Relaxed structures: P6/mmm NbAu2(10-10) on Pbcn Mo2C(010)

2 cells of NbAu2(10-10) on 1 of Mo2C(010), with [1-210] along [100]; the film is strained by +1.5% and −4.8% in the plane and +1.3% along its normal. The learned potential PET-MAD placed the film on the substrate, for up to three pairs of terminations. DFT then relaxed up to 6 Å on each side of the interface, with the rest of the substrate held and the rest of the film rigid, and the same atoms of each slab alone.

The interface (12 Au, 8 C, 16 Mo and 6 Nb atoms), relaxed in r2SCAN+rVV10:
42
Lattice="4.7209 0 0 0 5.2073 0 0 0 38.4" pbc="T T F"
C 2.359 3.9 7.666
Mo 3.609 0.239 7.999
Mo 1.107 2.352 8.001
C 2.36 1.297 9.197
Mo 3.623 3.008 9.213
Mo 1.098 4.793 9.213
Mo 3.509 0.425 10.789
Mo 1.21 2.175 10.788
C 0 3.903 10.797
C 0 1.301 12.257
Mo 3.513 3.016 12.255
Mo 1.206 4.793 12.258
Mo 3.563 0.426 13.804
Mo 1.155 2.177 13.805
C 2.36 3.905 13.793
Mo 3.596 3.011 15.228
Mo 1.122 4.799 15.229
C 2.359 1.302 15.305
Mo 3.545 0.454 16.843
Mo 1.172 2.15 16.843
C 4.719 3.906 16.822
Mo 3.398 3.003 18.128
Mo 1.317 4.808 18.129
C 4.719 1.303 18.396
Nb 4.515 0.014 20.154
Nb 0.189 2.592 20.157
Au 2.352 3.907 21.107
Au 2.353 1.303 21.287
Au 4.713 1.304 22.748
Au 4.712 3.907 22.706
Nb 2.353 0.007 24.027
Nb 2.351 2.6 24.026
Au 4.712 1.305 25.425
Au 4.712 3.908 25.425
Au 2.352 1.303 26.722
Au 2.352 3.906 26.722
Nb 4.714 0 28.136
Nb 4.714 2.604 28.136
Au 2.349 1.306 29.43
Au 2.349 3.91 29.43
Au 4.707 1.31 30.793
Au 4.707 3.914 30.793

The strained slab of P6/mmm NbAu2(10-10) alone (12 Au and 6 Nb atoms), relaxed in r2SCAN+rVV10:
18
Lattice="4.7209 0 0 0 5.2073 0 0 0 24" pbc="T T F"
Nb 4.704 0.011 6.699
Nb 4.704 2.613 6.699
Au 2.343 1.312 7.625
Au 2.343 3.916 7.624
Au 4.704 1.312 9.212
Au 4.704 3.916 9.212
Nb 2.344 0.011 10.513
Nb 2.344 2.615 10.513
Au 4.705 1.315 11.908
Au 4.705 3.919 11.908
Au 2.345 1.313 13.205
Au 2.345 3.917 13.205
Nb 4.707 0.011 14.619
Nb 4.707 2.615 14.619
Au 2.342 1.317 15.913
Au 2.342 3.921 15.913
Au 4.7 1.321 17.277
Au 4.7 3.924 17.277

The interface (12 Au, 8 C, 16 Mo and 6 Nb atoms), relaxed in r2SCAN+rVV10:
42
Lattice="4.7209 0 0 0 5.2073 0 0 0 38.4" pbc="T T F"
C 2.359 1.304 7.588
Mo 3.339 3.021 7.809
Mo 1.391 4.79 7.81
C 0.002 3.905 9.117
Mo 3.511 0.409 9.181
Mo 1.208 2.192 9.182
Mo 3.523 3.012 10.636
Mo 1.195 4.797 10.638
C 4.72 1.301 10.663
Mo 3.566 0.409 12.181
Mo 1.155 2.193 12.182
C 2.361 3.904 12.174
C 2.368 1.298 13.652
Mo 3.549 3.022 13.674
Mo 1.158 4.794 13.655
Mo 3.498 0.423 15.223
Mo 1.183 2.185 15.165
C 0.007 3.93 15.163
C 4.649 1.282 16.733
Mo 3.579 3.061 16.687
Mo 1.18 4.792 16.668
Mo 1.382 2.114 17.96
C 2.415 3.917 18.205
Mo 3.458 0.434 18.332
Nb 1.247 4.15 19.961
Nb 1.156 1.544 20.334
Au 3.557 0.197 21.2
Au 3.541 2.817 21.313
Au 1.193 0.218 22.782
Au 1.179 2.842 22.8
Nb 3.545 1.518 24.075
Nb 3.541 4.124 24.076
Au 1.183 0.222 25.486
Au 1.183 2.825 25.486
Au 3.544 0.22 26.783
Au 3.544 2.824 26.783
Nb 1.185 1.521 28.197
Nb 1.185 4.125 28.197
Au 3.541 0.224 29.491
Au 3.541 2.827 29.491
Au 1.178 0.227 30.855
Au 1.178 2.831 30.855

The interface (12 Au, 8 C, 16 Mo and 6 Nb atoms), relaxed in r2SCAN+rVV10:
42
Lattice="4.7209 0 0 0 5.2073 0 0 0 38.4" pbc="T T F"
C 2.359 3.9 7.485
Mo 3.609 0.239 7.818
Mo 1.107 2.352 7.82
C 2.36 1.297 9.016
Mo 3.623 3.008 9.032
Mo 1.098 4.793 9.032
Mo 3.509 0.425 10.608
Mo 1.21 2.175 10.607
C 0 3.903 10.617
C 0 1.301 12.076
Mo 3.513 3.016 12.074
Mo 1.206 4.793 12.077
Mo 3.56 0.422 13.609
Mo 1.16 2.18 13.609
C 2.36 3.905 13.631
C 2.361 1.301 15.105
Mo 3.587 3.024 15.08
Mo 1.134 4.786 15.08
Mo 3.486 0.405 16.646
Mo 1.234 2.199 16.643
C 0.001 3.907 16.667
Mo 3.462 2.906 17.94
Mo 1.261 4.907 17.943
C 4.72 1.301 18.133
Au 3.612 0.021 19.6
Au 1.117 2.571 19.584
Nb 2.342 3.903 21.575
Nb 2.342 1.299 21.682
Au 4.675 2.603 22.643
Au 0.009 5.203 22.64
Au 2.322 2.604 24.178
Au 2.364 5.203 24.178
Nb 4.703 1.3 25.515
Nb 4.703 3.904 25.515
Au 2.343 2.601 26.865
Au 2.343 5.205 26.865
Au 4.702 -0.001 28.185
Au 4.702 2.603 28.185
Nb 2.338 1.299 29.584
Nb 2.338 3.903 29.584
Au 4.698 2.603 30.928
Au 4.698 5.206 30.928

The strained slab of P6/mmm NbAu2(10-10) alone (12 Au and 6 Nb atoms), relaxed in r2SCAN+rVV10:
18
Lattice="4.7209 0 0 0 5.2073 0 0 0 24" pbc="T T F"
Au 4.708 0.004 6.557
Au 4.715 2.608 6.559
Nb 2.35 1.306 7.948
Nb 2.351 3.907 7.947
Au 4.713 0.003 9.301
Au 4.708 2.607 9.302
Au 2.353 0.003 10.645
Au 2.348 2.607 10.646
Nb 4.711 1.305 12.005
Nb 4.711 3.909 12.005
Au 2.351 0.003 13.355
Au 2.351 2.606 13.355
Au 4.71 0.004 14.675
Au 4.71 2.608 14.675
Nb 2.346 1.304 16.074
Nb 2.346 3.908 16.074
Au 4.706 0.004 17.418
Au 4.706 2.608 17.418
